Relaxed structures: Pm-3m VIr3(110) on P63mc AlN(11-20)

4 cells of VIr3(110) on 3 of AlN(11-20), with [1-10] along [1-100]; the film is strained by +0.0% and −1.9% in the plane and +0.7% along its normal. The learned potential PET-MAD placed the film on the substrate, for up to three pairs of terminations. DFT then relaxed up to 6 Å on each side of the interface, with the rest of the substrate held and the rest of the film rigid, and the same atoms of each slab alone.

The interface (72 Al, 60 Ir, 72 N and 20 V atoms), relaxed in r2SCAN+rVV10:
224
Lattice="0 5.3721 0 -14.9154 0 0 0 0 44.8" pbc="T T F"
N -11.808 0.896 6.891
N -6.837 0.896 6.891
N -1.865 0.896 6.891
N -14.293 4.478 6.892
N -9.321 4.478 6.892
N -4.349 4.478 6.892
Al -10.046 0.734 7.062
Al -5.074 0.734 7.062
Al -0.102 0.734 7.062
Al -12.53 4.64 7.059
Al -7.559 4.64 7.059
Al -2.587 4.64 7.059
N -14.324 1.79 8.411
Al -12.428 1.804 8.374
N -9.353 1.79 8.411
Al -7.456 1.804 8.374
N -4.381 1.79 8.411
Al -2.484 1.804 8.374
N -11.838 3.582 8.41
Al -9.943 3.568 8.373
N -6.867 3.582 8.41
Al -4.971 3.568 8.373
N -1.895 3.582 8.41
Al 0.001 3.568 8.373
N -11.853 0.905 9.967
Al -9.953 0.891 9.986
N -6.881 0.905 9.967
Al -4.981 0.891 9.986
N -1.909 0.905 9.967
Al -0.009 0.891 9.986
N -14.338 4.468 9.966
Al -12.438 4.482 9.985
N -9.366 4.468 9.966
Al -7.466 4.482 9.985
N -4.395 4.468 9.966
Al -2.494 4.482 9.985
N -14.333 1.79 11.519
Al -12.438 1.794 11.521
N -9.361 1.79 11.519
Al -7.466 1.794 11.521
N -4.39 1.79 11.519
Al -2.494 1.794 11.521
N -11.848 3.582 11.518
Al -9.952 3.579 11.521
N -6.876 3.582 11.518
Al -4.98 3.579 11.521
N -1.904 3.582 11.518
Al -0.009 3.579 11.521
N -11.849 0.895 13.068
Al -9.952 0.895 13.068
N -6.878 0.895 13.068
Al -4.98 0.895 13.068
N -1.906 0.895 13.068
Al -0.008 0.895 13.068
N -14.335 4.477 13.068
Al -12.438 4.477 13.068
N -9.364 4.477 13.068
Al -7.466 4.477 13.068
N -4.392 4.477 13.068
Al -2.494 4.477 13.068
N -14.335 1.791 14.618
Al -12.438 1.791 14.618
N -9.364 1.791 14.618
Al -7.466 1.791 14.618
N -4.392 1.791 14.618
Al -2.494 1.791 14.618
N -11.849 3.581 14.618
Al -9.952 3.581 14.618
N -6.878 3.581 14.618
Al -4.98 3.581 14.618
N -1.906 3.581 14.618
Al -0.008 3.581 14.618
N -11.849 0.895 16.169
Al -9.952 0.895 16.169
N -6.878 0.895 16.169
Al -4.98 0.895 16.169
N -1.906 0.895 16.169
Al -0.008 0.895 16.169
N -14.335 4.477 16.169
Al -12.438 4.477 16.169
N -9.364 4.477 16.169
Al -7.466 4.477 16.169
N -4.392 4.477 16.169
Al -2.494 4.477 16.169
N -14.335 1.791 17.72
Al -12.438 1.791 17.72
N -9.364 1.791 17.72
Al -7.466 1.791 17.72
N -4.392 1.791 17.72
Al -2.494 1.791 17.72
N -11.849 3.581 17.72
Al -9.952 3.581 17.72
N -6.878 3.581 17.72
Al -4.98 3.581 17.72
N -1.906 3.581 17.72
Al -0.008 3.581 17.72
N -11.85 0.9 19.278
Al -9.954 0.895 19.272
N -6.878 0.897 19.27
Al -4.98 0.893 19.283
N -1.905 0.894 19.263
Al -0.006 0.893 19.268
N -14.335 4.475 19.27
Al -12.437 4.478 19.283
N -9.363 4.478 19.263
Al -7.464 4.479 19.268
N -4.392 4.472 19.278
Al -2.496 4.476 19.272
N -14.331 1.789 20.812
Al -12.438 1.8 20.835
N -9.37 1.786 20.826
Al -7.469 1.798 20.816
N -4.391 1.777 20.845
Al -2.496 1.795 20.804
N -11.849 3.594 20.845
Al -9.954 3.576 20.804
N -6.873 3.583 20.812
Al -4.98 3.571 20.835
N -1.912 3.585 20.826
Al -0.011 3.574 20.816
N -1.858 0.878 22.325
N -9.315 4.493 22.325
Al -14.893 0.866 22.357
N -11.868 0.9 22.393
Al -9.986 0.874 22.382
N -6.871 0.907 22.363
Al -4.982 0.881 22.431
N -14.329 4.463 22.363
Al -12.44 4.49 22.431
Al -7.435 4.504 22.357
N -4.411 4.471 22.393
Al -2.528 4.497 22.382
N -14.287 1.831 23.835
Al -2.446 1.842 23.767
Al -9.904 3.528 23.767
N -6.829 3.539 23.835
N -9.414 1.767 23.897
Al -7.541 1.789 23.871
N -4.292 1.774 23.91
N -11.749 3.596 23.91
N -1.956 3.603 23.897
Al -0.083 3.582 23.871
Al -12.386 1.834 23.969
Al -4.929 3.537 23.969
Ir -14.467 1.397 25.832
Ir -10.584 1.378 25.827
Ir -7.01 3.971 25.833
Ir -3.126 3.989 25.828
Ir -3.426 1.292 25.915
Ir -10.883 4.074 25.915
Ir -6.994 1.117 26.105
Ir -14.452 4.25 26.106
V -1.478 0.042 27.102
V -12.525 0.13 27.083
V -5.068 5.237 27.083
V -8.935 5.325 27.102
Ir -1.387 2.647 27.272
Ir -12.633 2.675 27.273
Ir -8.844 2.719 27.272
Ir -5.175 2.691 27.273
Ir -14.464 1.288 28.6
Ir -10.727 1.345 28.562
Ir -3.29 1.338 28.584
Ir -10.748 4.028 28.585
Ir -3.269 4.021 28.562
Ir -7.006 4.077 28.6
Ir -7.01 1.426 28.711
Ir -14.468 3.939 28.711
V -1.412 2.647 29.862
V -12.606 2.655 29.869
V -8.87 2.719 29.862
V -5.148 2.711 29.869
Ir -8.883 0.005 29.963
Ir -12.593 5.367 29.966
Ir -5.135 5.37 29.966
Ir -1.425 5.36 29.963
Ir -14.466 1.34 31.298
Ir -10.737 1.34 31.298
Ir -7.008 1.34 31.298
Ir -3.279 1.34 31.298
Ir -14.466 4.026 31.298
Ir -10.737 4.026 31.298
Ir -7.008 4.026 31.298
Ir -3.279 4.026 31.298
Ir -12.601 2.683 32.651
Ir -8.873 2.683 32.651
Ir -5.144 2.683 32.651
Ir -1.415 2.683 32.651
V -12.601 5.369 32.651
V -8.873 5.369 32.651
V -5.144 5.369 32.651
V -1.415 5.369 32.651
Ir -14.466 1.339 34.001
Ir -10.738 1.339 34.001
Ir -7.009 1.339 34.001
Ir -3.28 1.339 34.001
Ir -14.466 4.026 34.003
Ir -10.738 4.026 34.003
Ir -7.009 4.026 34.003
Ir -3.28 4.026 34.003
V -12.599 2.683 35.349
V -8.87 2.683 35.349
V -5.141 2.683 35.349
V -1.412 2.683 35.349
Ir -12.602 5.369 35.359
Ir -8.873 5.369 35.359
Ir -5.145 5.369 35.359
Ir -1.416 5.369 35.359
Ir -14.467 1.333 36.772
Ir -10.738 1.333 36.772
Ir -7.009 1.333 36.772
Ir -3.28 1.333 36.772
Ir -14.467 4.031 36.773
Ir -10.738 4.031 36.773
Ir -7.009 4.031 36.773
Ir -3.28 4.031 36.773
V -12.6 0.002 37.843
V -8.871 0.002 37.843
V -5.142 0.002 37.843
V -1.413 0.002 37.843
Ir -12.604 2.679 37.948
Ir -8.875 2.679 37.948
Ir -5.146 2.679 37.948
Ir -1.417 2.679 37.948

The strained slab of Pm-3m VIr3(110) alone (60 Ir and 20 V atoms), relaxed in r2SCAN+rVV10:
80
Lattice="0 5.3721 0 -14.9154 0 0 0 0 25.6" pbc="T T F"
Ir -14.478 1.279 6.825
Ir -10.749 1.279 6.825
Ir -7.02 1.279 6.825
Ir -3.292 1.279 6.825
Ir -14.478 4.078 6.826
Ir -10.749 4.078 6.826
Ir -7.02 4.078 6.826
Ir -3.291 4.078 6.826
V -12.613 5.365 7.988
V -8.885 5.365 7.988
V -5.156 5.365 7.988
V -1.427 5.365 7.988
Ir -12.614 2.678 8.088
Ir -8.885 2.678 8.088
Ir -5.156 2.678 8.088
Ir -1.427 2.678 8.088
Ir -14.478 1.343 9.45
Ir -10.749 1.343 9.45
Ir -7.021 1.343 9.45
Ir -3.292 1.343 9.45
Ir -14.478 4.015 9.449
Ir -10.749 4.015 9.449
Ir -7.021 4.015 9.449
Ir -3.292 4.015 9.449
V -12.613 2.678 10.747
V -8.885 2.678 10.747
V -5.156 2.678 10.747
V -1.427 2.678 10.747
Ir -12.614 5.365 10.807
Ir -8.885 5.365 10.807
Ir -5.156 5.365 10.807
Ir -1.427 5.365 10.807
Ir -14.478 1.335 12.123
Ir -10.749 1.335 12.123
Ir -7.021 1.335 12.123
Ir -3.292 1.335 12.123
Ir -14.478 4.022 12.123
Ir -10.749 4.022 12.123
Ir -7.021 4.022 12.123
Ir -3.292 4.022 12.123
Ir -12.614 2.679 13.477
Ir -8.885 2.679 13.477
Ir -5.156 2.679 13.477
Ir -1.427 2.679 13.477
V -12.614 5.365 13.477
V -8.885 5.365 13.477
V -5.156 5.365 13.477
V -1.427 5.365 13.477
Ir -14.479 1.334 14.827
Ir -10.75 1.334 14.827
Ir -7.021 1.334 14.827
Ir -3.292 1.334 14.827
Ir -14.479 4.022 14.829
Ir -10.75 4.022 14.829
Ir -7.021 4.022 14.829
Ir -3.292 4.022 14.829
V -12.611 2.679 16.174
V -8.882 2.679 16.174
V -5.154 2.679 16.174
V -1.425 2.679 16.174
Ir -12.615 5.364 16.185
Ir -8.886 5.364 16.185
Ir -5.157 5.364 16.185
Ir -1.428 5.364 16.185
Ir -14.479 1.328 17.597
Ir -10.75 1.328 17.597
Ir -7.021 1.328 17.597
Ir -3.292 1.328 17.597
Ir -14.479 4.027 17.598
Ir -10.75 4.027 17.598
Ir -7.021 4.027 17.598
Ir -3.292 4.027 17.598
V -12.612 5.37 18.669
V -8.883 5.37 18.669
V -5.154 5.37 18.669
V -1.426 5.37 18.669
Ir -12.616 2.675 18.773
Ir -8.887 2.675 18.773
Ir -5.158 2.675 18.773
Ir -1.429 2.675 18.773

The interface (72 Al, 60 Ir, 72 N and 20 V atoms), relaxed in r2SCAN+rVV10:
224
Lattice="0 5.3721 0 -14.9154 0 0 0 0 44.8" pbc="T T F"
N -11.808 0.896 6.958
N -6.837 0.896 6.958
N -1.865 0.896 6.958
N -14.293 4.478 6.959
N -9.321 4.478 6.959
N -4.349 4.478 6.959
Al -10.046 0.734 7.129
Al -5.074 0.734 7.129
Al -0.102 0.734 7.129
Al -12.53 4.64 7.126
Al -7.559 4.64 7.126
Al -2.587 4.64 7.126
Al -12.428 1.804 8.441
Al -7.456 1.804 8.441
Al -2.484 1.804 8.441
Al -9.943 3.568 8.44
Al -4.971 3.568 8.44
Al 0.001 3.568 8.44
N -14.324 1.79 8.478
N -9.353 1.79 8.478
N -4.381 1.79 8.478
N -11.838 3.582 8.476
N -6.867 3.582 8.476
N -1.895 3.582 8.476
N -11.853 0.905 10.034
N -6.881 0.905 10.034
N -1.909 0.905 10.034
N -14.338 4.468 10.033
N -9.366 4.468 10.033
N -4.395 4.468 10.033
Al -9.953 0.891 10.053
Al -4.981 0.891 10.053
Al -0.009 0.891 10.053
Al -12.438 4.482 10.052
Al -7.466 4.482 10.052
Al -2.494 4.482 10.052
N -14.333 1.79 11.586
Al -12.438 1.794 11.588
N -9.361 1.79 11.586
Al -7.466 1.794 11.588
N -4.39 1.79 11.586
Al -2.494 1.794 11.588
N -11.848 3.582 11.585
Al -9.952 3.579 11.588
N -6.876 3.582 11.585
Al -4.98 3.579 11.588
N -1.904 3.582 11.585
Al -0.009 3.579 11.588
N -11.849 0.895 13.135
Al -9.952 0.895 13.135
N -6.878 0.895 13.135
Al -4.98 0.895 13.135
N -1.906 0.895 13.135
Al -0.008 0.895 13.135
N -14.335 4.477 13.135
Al -12.438 4.477 13.135
N -9.364 4.477 13.135
Al -7.466 4.477 13.135
N -4.392 4.477 13.135
Al -2.494 4.477 13.135
N -14.335 1.791 14.685
Al -12.438 1.791 14.685
N -9.364 1.791 14.685
Al -7.466 1.791 14.685
N -4.392 1.791 14.685
Al -2.494 1.791 14.685
N -11.849 3.581 14.685
Al -9.952 3.581 14.685
N -6.878 3.581 14.685
Al -4.98 3.581 14.685
N -1.906 3.581 14.685
Al -0.008 3.581 14.685
N -11.849 0.895 16.236
Al -9.952 0.895 16.236
N -6.878 0.895 16.236
Al -4.98 0.895 16.236
N -1.906 0.895 16.236
Al -0.008 0.895 16.236
N -14.335 4.477 16.236
Al -12.438 4.477 16.236
N -9.364 4.477 16.236
Al -7.466 4.477 16.236
N -4.392 4.477 16.236
Al -2.494 4.477 16.236
N -14.335 1.791 17.787
Al -12.438 1.791 17.787
N -9.364 1.791 17.787
Al -7.466 1.791 17.787
N -4.392 1.791 17.787
Al -2.494 1.791 17.787
N -11.849 3.581 17.787
Al -9.952 3.581 17.787
N -6.878 3.581 17.787
Al -4.98 3.581 17.787
N -1.906 3.581 17.787
Al -0.008 3.581 17.787
N -11.853 0.874 19.336
N -6.874 0.899 19.327
Al -4.975 0.919 19.347
N -1.905 0.908 19.346
Al -0.007 0.887 19.341
N -14.335 4.465 19.343
Al -12.438 4.456 19.338
Al -7.471 4.483 19.329
N -4.388 4.503 19.321
Al -2.488 4.487 19.345
Al -9.956 0.885 19.35
N -9.365 4.464 19.353
Al -12.446 1.738 20.9
N -14.345 1.761 20.905
N -9.361 1.757 20.917
Al -7.464 1.799 20.861
Al -2.492 1.823 20.893
N -4.383 1.863 20.882
N -11.845 3.522 20.868
Al -9.956 3.549 20.906
Al -14.913 3.558 20.896
N -6.89 3.596 20.887
Al -4.984 3.641 20.869
N -1.89 3.607 20.909
N -11.846 0.804 22.436
N -6.794 0.873 22.361
Al -12.4 4.4 22.416
N -14.282 4.464 22.425
Al -7.535 4.509 22.411
N -4.346 4.594 22.367
Al -9.96 0.873 22.519
N -1.953 0.928 22.459
Al -0.062 0.86 22.459
Al -4.909 1.023 22.477
N -9.418 4.445 22.493
Al -2.46 4.507 22.476
Al -7.387 1.791 23.815
N -11.918 3.34 23.929
N -6.924 3.599 23.911
Al -5.075 3.903 23.885
Al -12.58 1.52 23.999
N -14.43 1.7 23.988
N -9.229 1.792 23.96
N -4.368 2.085 24.048
Al -14.628 3.537 23.984
N -1.723 3.62 23.988
Al -2.47 1.819 24.076
Al -9.977 3.5 24.079
Ir -4.574 0.628 25.728
V -7.676 3.713 25.681
Ir -0.845 0.964 25.785
V -12.04 3.435 25.803
V -1.365 3.686 25.785
Ir -8.188 0.909 25.872
Ir -11.953 0.482 26.069
V -4.5 3.311 26.161
Ir -9.909 4.393 26.593
Ir -14.073 4.473 26.637
Ir -6.386 2.142 27.199
Ir -2.676 2.12 27.206
Ir -13.826 1.931 27.273
Ir -10.16 1.894 27.284
Ir -6.395 4.874 27.274
Ir -2.697 4.904 27.262
V -0.751 0.708 28.548
Ir -11.996 3.557 28.456
V -8.327 0.702 28.574
V -12.02 0.814 28.615
V -4.547 0.835 28.584
Ir -8.294 3.475 28.563
Ir -4.534 3.497 28.635
Ir -0.79 3.485 28.561
Ir -10.167 2.143 29.894
Ir -6.418 2.132 29.907
Ir -2.657 2.134 29.909
Ir -13.836 2.151 29.893
Ir -13.869 4.815 29.93
Ir -10.13 4.81 29.933
Ir -6.403 4.811 29.943
Ir -2.673 4.816 29.939
Ir -11.999 0.802 31.269
Ir -8.27 0.802 31.269
Ir -4.541 0.802 31.269
Ir -0.812 0.802 31.269
V -11.999 3.488 31.269
V -8.27 3.488 31.269
V -4.541 3.488 31.269
V -0.812 3.488 31.269
Ir -13.863 2.145 32.622
Ir -10.134 2.145 32.622
Ir -6.405 2.145 32.622
Ir -2.677 2.145 32.622
Ir -13.863 4.831 32.622
Ir -10.134 4.831 32.622
Ir -6.405 4.831 32.622
Ir -2.677 4.831 32.622
Ir -11.998 3.49 33.948
Ir -8.269 3.49 33.948
Ir -4.54 3.49 33.948
Ir -0.811 3.49 33.948
V -11.997 0.801 34.002
V -8.268 0.801 34.002
V -4.539 0.801 34.002
V -0.81 0.801 34.002
Ir -13.864 2.141 35.298
Ir -10.135 2.141 35.298
Ir -6.406 2.141 35.298
Ir -2.677 2.141 35.298
Ir -13.862 4.834 35.3
Ir -10.133 4.834 35.3
Ir -6.404 4.834 35.3
Ir -2.675 4.834 35.3
Ir -11.997 0.804 36.641
Ir -8.268 0.804 36.641
Ir -4.539 0.804 36.641
Ir -0.81 0.804 36.641
V -11.997 3.488 36.779
V -8.268 3.488 36.779
V -4.539 3.488 36.779
V -0.81 3.488 36.779
Ir -13.86 2.193 37.919
Ir -10.131 2.193 37.919
Ir -6.402 2.193 37.919
Ir -2.673 2.193 37.919
Ir -13.862 4.784 37.92
Ir -10.133 4.784 37.92
Ir -6.404 4.784 37.92
Ir -2.675 4.784 37.92

The strained slab of Pm-3m VIr3(110) alone (60 Ir and 20 V atoms), relaxed in r2SCAN+rVV10:
80
Lattice="0 5.3721 0 -14.9154 0 0 0 0 25.6" pbc="T T F"
Ir -12.004 0.739 6.805
Ir -8.275 0.739 6.805
Ir -4.546 0.739 6.805
Ir -0.817 0.739 6.805
V -12.003 3.425 6.928
V -8.274 3.425 6.928
V -4.545 3.425 6.928
V -0.816 3.425 6.928
Ir -13.868 2.086 7.973
Ir -10.139 2.086 7.973
Ir -6.41 2.086 7.973
Ir -2.681 2.086 7.973
Ir -13.868 4.763 7.971
Ir -10.139 4.763 7.971
Ir -6.41 4.763 7.971
Ir -2.681 4.763 7.971
V -12.002 0.739 9.436
V -8.273 0.739 9.436
V -4.545 0.739 9.436
V -0.816 0.739 9.436
Ir -12.003 3.425 9.391
Ir -8.274 3.425 9.391
Ir -4.545 3.425 9.391
Ir -0.817 3.425 9.391
Ir -13.868 2.082 10.767
Ir -10.139 2.082 10.767
Ir -6.41 2.082 10.767
Ir -2.681 2.082 10.767
Ir -13.868 4.769 10.767
Ir -10.139 4.769 10.767
Ir -6.41 4.769 10.767
Ir -2.681 4.769 10.767
Ir -12.003 0.739 12.124
Ir -8.274 0.739 12.124
Ir -4.545 0.739 12.124
Ir -0.816 0.739 12.124
V -12.003 3.425 12.124
V -8.274 3.425 12.124
V -4.545 3.425 12.124
V -0.816 3.425 12.124
Ir -13.867 2.082 13.477
Ir -10.139 2.082 13.477
Ir -6.41 2.082 13.477
Ir -2.681 2.082 13.477
Ir -13.867 4.768 13.477
Ir -10.139 4.768 13.477
Ir -6.41 4.768 13.477
Ir -2.681 4.768 13.477
Ir -12.002 3.427 14.803
Ir -8.273 3.427 14.803
Ir -4.544 3.427 14.803
Ir -0.815 3.427 14.803
V -12.001 0.738 14.857
V -8.272 0.738 14.857
V -4.543 0.738 14.857
V -0.814 0.738 14.857
Ir -13.868 2.078 16.153
Ir -10.139 2.078 16.153
Ir -6.41 2.078 16.153
Ir -2.681 2.078 16.153
Ir -13.866 4.771 16.155
Ir -10.137 4.771 16.155
Ir -6.408 4.771 16.155
Ir -2.68 4.771 16.155
Ir -12.001 0.741 17.496
Ir -8.272 0.741 17.496
Ir -4.543 0.741 17.496
Ir -0.814 0.741 17.496
V -12.001 3.425 17.634
V -8.272 3.425 17.634
V -4.543 3.425 17.634
V -0.815 3.425 17.634
Ir -13.864 2.131 18.774
Ir -10.135 2.131 18.774
Ir -6.406 2.131 18.774
Ir -2.677 2.131 18.774
Ir -13.866 4.721 18.775
Ir -10.137 4.721 18.775
Ir -6.408 4.721 18.775
Ir -2.679 4.721 18.775
